Relaxed surfaces of Fe2Co2Al (R-3m)

Miller indices refer to the conventional cell with roughly a = 4.0 Å, c = 12.5 Å. A slab's termination, or an adsorbate's site, needn't be the most stable one. Unless it was free, the lattice is the bulk crystal's, which may come from another functional.

A (01-15) slab (5 Al, 10 Co and 10 Fe atoms, net moment 40.1 μB), relaxed in RPBE:
25
Lattice="4.0503 0 0 2.0252 7.2125 0 0 0 22.4554" pbc="T T F"
Al 4.05 3.052 7.009
Fe 4.05 5.845 7.111
Fe 4.05 0.242 7.219
Co 2.025 1.596 7.184
Co 2.025 4.516 7.219
Fe 2.025 3.052 9.129
Co 2.025 5.968 9.146
Al 2.025 0.204 9.191
Co 4.05 1.677 9.189
Fe 4.05 4.564 9.205
Fe 4.05 0.213 11.179
Co 4.05 3.126 11.21
Al 2.025 4.579 11.228
Co 4.05 6.031 11.245
Fe 2.025 1.732 11.276
Co 2.025 0.268 13.267
Al 4.05 1.74 13.264
Co 2.025 3.189 13.309
Fe 4.05 4.593 13.25
Fe 2.025 6.105 13.327
Fe 2.025 1.703 15.236
Co 2.025 4.641 15.236
Co 4.05 0.349 15.271
Fe 4.05 3.312 15.344
Al 4.05 6.105 15.446

A (01-15) slab with O added as an adsorbate (10 Al, 20 Co, 20 Fe and 1 O atoms, net moment 79.9 μB), relaxed in RPBE with the first 30 atoms held:
51
Lattice="2.0252 7.2125 0 -8.1006 0 0 0 0 22.4554" pbc="T T F"
Al -4.05 3.052 5.759
Al 0 3.052 5.759
Co -6.075 1.596 5.934
Co -2.025 1.596 5.934
Fe -4.05 5.845 5.861
Fe 0 5.845 5.861
Fe -4.05 0.242 5.969
Fe 0 0.242 5.969
Co -6.075 4.516 5.969
Co -2.025 4.516 5.969
Al -6.075 0.204 7.941
Al -2.025 0.204 7.941
Co -4.05 1.677 7.939
Co 0 1.677 7.939
Fe -6.075 3.052 7.879
Fe -2.025 3.052 7.879
Co -6.075 5.968 7.896
Co -2.025 5.968 7.896
Fe -4.05 4.564 7.955
Fe 0 4.564 7.955
Fe -4.05 0.213 9.929
Fe 0 0.213 9.929
Fe -6.075 1.732 10.026
Fe -2.025 1.732 10.026
Co -4.05 3.126 9.96
Co 0 3.126 9.96
Al -6.075 4.579 9.978
Al -2.025 4.579 9.978
Co -4.05 6.031 9.995
Co 0 6.031 9.995
Co -6.072 0.271 11.997
Co -2.028 0.28 12.007
Al -4.059 1.749 12.021
Al 0.009 1.745 12.025
Co -6.075 3.204 12.043
Fe -4.054 4.584 12.011
Fe 0.004 4.583 12.009
Co -2.025 3.188 12.069
Fe -6.08 6.107 12.052
Fe -2.02 6.088 12.079
Co -4.036 0.349 14.003
Co -0.017 0.316 13.997
Fe -6.085 1.614 14.022
Fe -2.021 1.736 13.984
Co -2.027 4.606 13.992
Co -6.079 4.799 14.018
Fe -4.114 3.304 14.165
Fe 0.058 3.302 14.165
Al -4.013 6.124 14.158
Al -0.042 6.118 14.168
O -6.09 3.193 15.052

A (01-15) slab with O added as an adsorbate (10 Al, 20 Co, 20 Fe and 1 O atoms, net moment 80 μB), relaxed in RPBE with the first 30 atoms held:
51
Lattice="2.0252 7.2125 0 -8.1006 0 0 0 0 22.4554" pbc="T T F"
Al -4.05 3.052 5.759
Al 0 3.052 5.759
Co -6.075 1.596 5.934
Co -2.025 1.596 5.934
Fe -4.05 5.845 5.861
Fe 0 5.845 5.861
Fe -4.05 0.242 5.969
Fe 0 0.242 5.969
Co -6.075 4.516 5.969
Co -2.025 4.516 5.969
Al -6.075 0.204 7.941
Al -2.025 0.204 7.941
Co -4.05 1.677 7.939
Co 0 1.677 7.939
Fe -6.075 3.052 7.879
Fe -2.025 3.052 7.879
Co -6.075 5.968 7.896
Co -2.025 5.968 7.896
Fe -4.05 4.564 7.955
Fe 0 4.564 7.955
Fe -4.05 0.213 9.929
Fe 0 0.213 9.929
Fe -6.075 1.732 10.026
Fe -2.025 1.732 10.026
Co -4.05 3.126 9.96
Co 0 3.126 9.96
Al -6.075 4.579 9.978
Al -2.025 4.579 9.978
Co -4.05 6.031 9.995
Co 0 6.031 9.995
Co -6.075 0.291 12.029
Co -2.036 0.277 12.021
Al -4.05 1.731 11.995
Al 0.004 1.738 12.024
Fe -4.053 4.593 11.987
Fe -0.003 4.596 11.987
Co -6.074 3.176 12.07
Co -2.031 3.187 12.062
Fe -6.078 6.106 12.062
Fe -2.033 6.107 12.078
Co -0.014 0.331 14.015
Fe -1.98 1.717 14.012
Co -2.044 4.648 13.978
Co -6.107 4.672 13.959
Co -4.063 0.355 14.064
Fe -6.139 1.73 14.098
Fe -4.086 3.321 14.128
Fe -0.015 3.324 14.082
Al -4.063 6.084 14.138
Al -0.031 6.115 14.181
O -4.521 1.835 15.187

A (01-15) slab (10 Al, 20 Co and 20 Fe atoms, net moment 80 μB), relaxed in RPBE with the first 30 atoms held:
50
Lattice="2.0252 7.2125 0 -8.1006 0 0 0 0 22.4554" pbc="T T F"
Al -4.05 3.052 5.759
Al 0 3.052 5.759
Co -6.075 1.596 5.934
Co -2.025 1.596 5.934
Fe -4.05 5.845 5.861
Fe 0 5.845 5.861
Fe -4.05 0.242 5.969
Fe 0 0.242 5.969
Co -6.075 4.516 5.969
Co -2.025 4.516 5.969
Al -6.075 0.204 7.941
Al -2.025 0.204 7.941
Co -4.05 1.677 7.939
Co 0 1.677 7.939
Fe -6.075 3.052 7.879
Fe -2.025 3.052 7.879
Co -6.075 5.968 7.896
Co -2.025 5.968 7.896
Fe -4.05 4.564 7.955
Fe 0 4.564 7.955
Fe -4.05 0.213 9.929
Fe 0 0.213 9.929
Fe -6.075 1.732 10.026
Fe -2.025 1.732 10.026
Co -4.05 3.126 9.96
Co 0 3.126 9.96
Al -6.075 4.579 9.978
Al -2.025 4.579 9.978
Co -4.05 6.031 9.995
Co 0 6.031 9.995
Co -6.075 0.267 12.011
Co -2.025 0.27 12.014
Al -4.051 1.741 12.012
Al 0.001 1.74 12.014
Fe -4.051 4.59 12.003
Fe 0.001 4.591 12.002
Co -6.076 3.188 12.059
Co -2.025 3.188 12.058
Fe -6.076 6.102 12.075
Fe -2.025 6.101 12.077
Co -0.003 0.344 14.019
Co -4.047 0.355 14.018
Fe -6.077 1.696 13.982
Fe -2.023 1.707 13.984
Co -6.073 4.646 13.988
Co -2.026 4.632 13.985
Fe -4.055 3.309 14.1
Fe 0.004 3.313 14.099
Al -4.046 6.108 14.195
Al -0.004 6.104 14.194
